Relaxed structures from a DFT study of one Ti atom on free-standing monolayer 1T-PtS2 with one S vacancy in the upper face

They can include metastable forms and reference structures, such as a clean host or a free molecule. Learned potentials proposed many of the starting structures, and made any amorphous part.

A slab (Pt16S31Ti, net moment 2 μB), relaxed in r2SCAN+rVV10:
48
Lattice="14.0943 0 0 -7.0471 12.206 0 0 0 16" pbc="T T F"
Ti -0.002 0.001 6.248
S 3.713 2.146 7.099
S 10.377 2.146 7.099
S 7.045 7.918 7.099
S 7.045 2.038 7.224
S -0.002 2.071 7.22
S -1.772 5.11 7.239
S 1.768 5.11 7.239
S 5.285 5.086 7.224
S 8.805 5.086 7.224
S -3.51 8.12 7.239
S 3.506 8.12 7.239
S -5.257 11.173 7.221
S -1.74 11.186 7.239
S 1.736 11.186 7.239
S 5.253 11.173 7.22
S -0.002 8.139 7.256
Pt 1.735 1.004 8.395
Pt 12.355 1.004 8.394
Pt 7.045 10.202 8.394
Pt 5.285 1.026 8.469
Pt 8.805 1.026 8.469
Pt -0.002 4.101 8.473
Pt 3.529 4.067 8.469
Pt 7.045 4.07 8.471
Pt 10.561 4.067 8.469
Pt -1.762 7.123 8.513
Pt 1.758 7.123 8.513
Pt 5.289 7.116 8.469
Pt 8.801 7.116 8.469
Pt -3.499 10.157 8.472
Pt -0.002 10.171 8.513
Pt 3.495 10.158 8.472
S 3.472 0.029 9.683
S 10.619 0.029 9.682
S 1.758 2.996 9.683
S 12.332 2.996 9.682
S 5.283 3.052 9.715
S 8.807 3.053 9.715
S 7.045 6.105 9.715
S 5.332 9.185 9.682
S 8.758 9.185 9.682
S 7.045 0.003 9.752
S -0.002 6.088 9.75
S 3.524 6.103 9.752
S 10.567 6.103 9.752
S -1.778 9.164 9.75
S 1.773 9.164 9.75

A slab (Pt16S31Ti, net moment 2 μB), relaxed in r2SCAN+rVV10:
48
Lattice="14.0943 0 0 -7.0471 12.206 0 0 0 16" pbc="T T F"
Ti 14.09 0 6.17
S 0.003 2.084 7.117
S -5.243 11.17 7.116
S 5.258 11.176 7.114
S 3.601 2.081 7.223
S 10.406 2.122 7.152
S 7.039 7.955 7.152
S 7.034 2.032 7.281
S -1.764 5.116 7.279
S 1.764 5.117 7.293
S 5.274 5.079 7.281
S 8.797 5.081 7.27
S -3.5 8.124 7.28
S 0.005 8.143 7.308
S 3.503 8.13 7.29
S -1.736 11.179 7.293
S 1.743 11.178 7.29
Pt 1.745 1.01 8.339
Pt 12.369 1.024 8.329
Pt 7.069 10.203 8.329
Pt 5.271 1.016 8.527
Pt 8.815 1.023 8.512
Pt -0.004 4.105 8.521
Pt 3.514 4.06 8.527
Pt 7.039 4.067 8.525
Pt 10.56 4.067 8.498
Pt 5.291 7.126 8.512
Pt 8.8 7.116 8.498
Pt -3.496 10.153 8.522
Pt 3.51 10.166 8.519
Pt -1.757 7.125 8.552
Pt 1.76 7.129 8.56
Pt 0.004 10.17 8.56
S 3.428 0.018 9.708
S 10.667 0.046 9.682
S 1.727 2.963 9.708
S 12.339 2.97 9.682
S 5.372 9.218 9.682
S 8.739 9.204 9.682
S 7.047 0.011 9.787
S 5.276 3.048 9.78
S 8.81 3.054 9.761
S 3.531 6.101 9.787
S 7.048 6.107 9.761
S 10.563 6.101 9.776
S -0.003 6.15 9.827
S -1.724 9.132 9.827
S 1.731 9.139 9.83

A slab (Pt16S31Ti, net moment 2 μB), relaxed in r2SCAN+rVV10:
48
Lattice="14.0943 0 0 -7.0471 12.206 0 0 0 16" pbc="T T F"
S 3.693 2.162 6.682
S 10.397 2.162 6.682
S 7.045 7.969 6.682
S -0.002 2.059 6.765
S 7.045 2.055 6.81
S -1.771 5.115 6.797
S 1.766 5.115 6.797
S 5.276 5.119 6.81
S 8.814 5.119 6.81
S -3.529 8.16 6.797
S -0.002 8.166 6.787
S 3.524 8.16 6.797
S -5.292 11.219 6.765
S -1.76 11.223 6.797
S 1.756 11.223 6.797
S 5.287 11.219 6.765
Pt 1.778 1.056 7.977
Pt 12.313 1.056 7.977
Pt -0.002 4.099 8.027
Pt 7.045 4.097 8.04
Pt -1.764 7.149 8.043
Pt 1.76 7.149 8.043
Pt 5.284 7.139 8.05
Pt 8.806 7.139 8.05
Pt -3.525 10.2 8.027
Pt -0.002 10.2 8.043
Pt 3.52 10.2 8.027
Pt 7.045 10.181 7.979
Pt 5.292 1.051 8.05
Pt 8.798 1.051 8.05
Pt 3.53 4.101 8.05
Pt 10.56 4.101 8.05
Ti -0.002 0.03 9.197
S 3.493 0.032 9.273
S 7.045 0.012 9.318
S 10.597 0.032 9.273
S -1.752 3.053 9.273
S 1.748 3.053 9.273
S 5.287 3.082 9.296
S 8.803 3.082 9.296
S -3.512 6.14 9.318
S -0.002 6.124 9.284
S 3.508 6.14 9.318
S 7.045 6.127 9.295
S -5.305 9.206 9.273
S -1.77 9.187 9.284
S 1.766 9.187 9.284
S 5.3 9.206 9.273

A slab (Pt16S31Ti, net moment 2 μB), relaxed in r2SCAN+rVV10:
48
Lattice="14.0943 0 0 -7.0471 12.206 0 0 0 16" pbc="T T F"
S 7.048 7.947 6.599
S -5.254 11.176 6.702
S 5.257 11.164 6.716
S -0.002 1.986 6.791
S 3.554 2.042 6.794
S 7.046 2.006 6.814
S 10.539 2.037 6.796
S -1.766 5.051 6.828
S 1.762 5.051 6.827
S 5.275 5.064 6.825
S 8.816 5.064 6.825
S -3.525 8.103 6.808
S -0.003 8.095 6.821
S 3.521 8.104 6.808
S -1.781 11.151 6.812
S 1.771 11.151 6.811
Pt 1.761 0.964 7.987
Pt 12.332 0.959 7.989
Pt 5.298 7.112 8.049
Ti 7.071 9.935 7.951
Pt -3.545 10.138 8.043
Pt 3.536 10.138 8.043
Pt 5.274 0.985 8.059
Pt 8.816 0.984 8.059
Pt -0.002 4.018 8.055
Pt 3.519 4.042 8.083
Pt 7.045 4.04 8.06
Pt 10.572 4.04 8.082
Pt -1.767 7.088 8.068
Pt 1.762 7.089 8.067
Pt 8.795 7.11 8.052
Pt -0.004 10.142 8.054
S 1.747 2.969 9.289
S 5.29 3.017 9.312
S 8.802 3.017 9.313
S 12.344 2.968 9.289
S -0.002 6.062 9.316
S 3.549 6.101 9.311
S 7.045 6.084 9.302
S 10.543 6.097 9.312
S -1.778 9.135 9.302
S 1.767 9.135 9.303
S -3.564 12.169 9.278
S -0.003 12.173 9.301
S 3.559 12.167 9.278
S -5.262 9.138 9.401
S 5.267 9.151 9.38
Pt 7.049 11.898 9.358

A slab (Pt16S31Ti), relaxed in r2SCAN+rVV10:
48
Lattice="14.0943 0 0 -7.0471 12.206 0 0 0 16" pbc="T T F"
S -0.121 2.081 6.445
S 3.589 2.075 6.449
S -5.308 11.064 6.445
S 10.451 2.045 6.526
S -1.827 5.031 6.54
S 6.995 8.032 6.526
S -3.605 8.111 6.54
S 5.236 11.163 6.497
S 6.976 2.008 6.59
S 5.225 5.041 6.59
S 8.74 5.048 6.573
S 1.705 5.073 6.592
S -0.045 8.114 6.568
S 3.465 8.101 6.562
S -1.803 11.15 6.592
S 1.699 11.16 6.562
Ti 1.724 0.998 7.318
Pt 12.307 0.946 7.706
Pt 6.97 10.188 7.706
Pt 8.769 0.986 7.817
Pt 6.987 4.036 7.842
Pt 10.52 4.019 7.818
Pt -0.069 4.064 7.828
Pt -1.827 7.085 7.785
Pt 1.708 7.103 7.83
Pt 5.236 7.105 7.817
Pt 8.739 7.105 7.818
Pt -3.564 10.118 7.828
Pt -0.044 10.138 7.83
Pt 3.481 10.15 7.776
Pt 5.236 0.954 7.867
Pt 3.442 4.061 7.867
S 12.293 2.957 9.033
S 10.517 6.074 9.049
S 5.28 9.193 8.996
S 8.705 9.172 9.033
S 3.552 12.186 8.996
S 5.214 3.013 9.097
S 8.761 3.016 9.076
S -0.085 6.079 9.052
S 3.482 6.091 9.072
S 6.99 6.083 9.076
S -1.827 9.096 9.052
S 1.729 9.138 9.073
S -0.033 12.18 9.071
S 1.63 3.427 9.37
S -3.266 11.908 9.37
Pt 2.15 1.244 9.555
